Crystal record: Ca2Ag7AuP4 (Pm)

Ca2Ag7AuP4 was modelled from CaAg4P2 (P42/mnm; itself a constructed crystal) by replacing 12.5% of the Ag by Au in an ordered pattern.

Method
Structure relaxed by r2SCAN in the program VASP. Also run on that structure: the hybrid HSE06 (VASP). Relaxed separately: PBEsol (GPAW).

Computing times, on virtual CPUs of a shared Intel Xeon server
Method | k-points | One run
r2SCAN (VASP) | 4×4×8 | not given
r2SCAN (GPAW) | 4×4×8 | 9.6 min on 8 CPUs
PBEsol (GPAW) | 4×4×8 | 3.2 min on 8 CPUs
HSE06 (VASP) | 4×4×8 | not given
One run is the wall time to compute the 14-atom cell from scratch, at fixed geometry with those k-points, plus any analysis of its bands, orbitals and charges, which differs between methods. HSE06 (VASP) takes its exact exchange from every second k-point along each axis.

The formation energy's elemental references include orthorhombic P. HSE06 tends to make a metal's bands too wide and its moments too large, so a GGA is often nearer to measurement. The density of states is a broadened average over interpolated bands, and can be 20% or more from the value at the Fermi level itself.

Structure
The crystal is monoclinic, Pm (No. 6), with a = 7.882 Å, b = 4.160 Å, c = 7.979 Å, β = 90.4°. Its sites are P 1a (0.276, 0, 0.723), 1a (0.720, 0, 0.282), 1b (0.775, 1/2, 0.785), 1b (0.220, 1/2, 0.220); Ca 1a (0.998, 0, 0.005), 1b (0.503, 1/2, 0.498); Au 1a (0.575, 0, 0.810); Ag 1a (0.420, 0, 0.168), 1b (0.668, 1/2, 0.083), 1b (0.332, 1/2, 0.923), 1b (0.921, 1/2, 0.331), 1b (0.079, 1/2, 0.675), 1a (0.838, 0, 0.577), 1a (0.174, 0, 0.422).

Properties
Method | Formation energy (eV/atom) | Volume per atom (Å³) | Density of states within 0.4 eV of E_F (states/eV per atom)
r2SCAN | −0.344 | 18.69 | 0.15
HSE06 | n/a | n/a | 0.10
PBEsol | −0.334 | 18.04 | 0.18

It has no band gap in r2SCAN. It has none in HSE06 either.

Stability
At 0 K, the machine-learned potential PET-MAD-S 1.6 finds no imaginary vibration in a supercell of 28 atoms.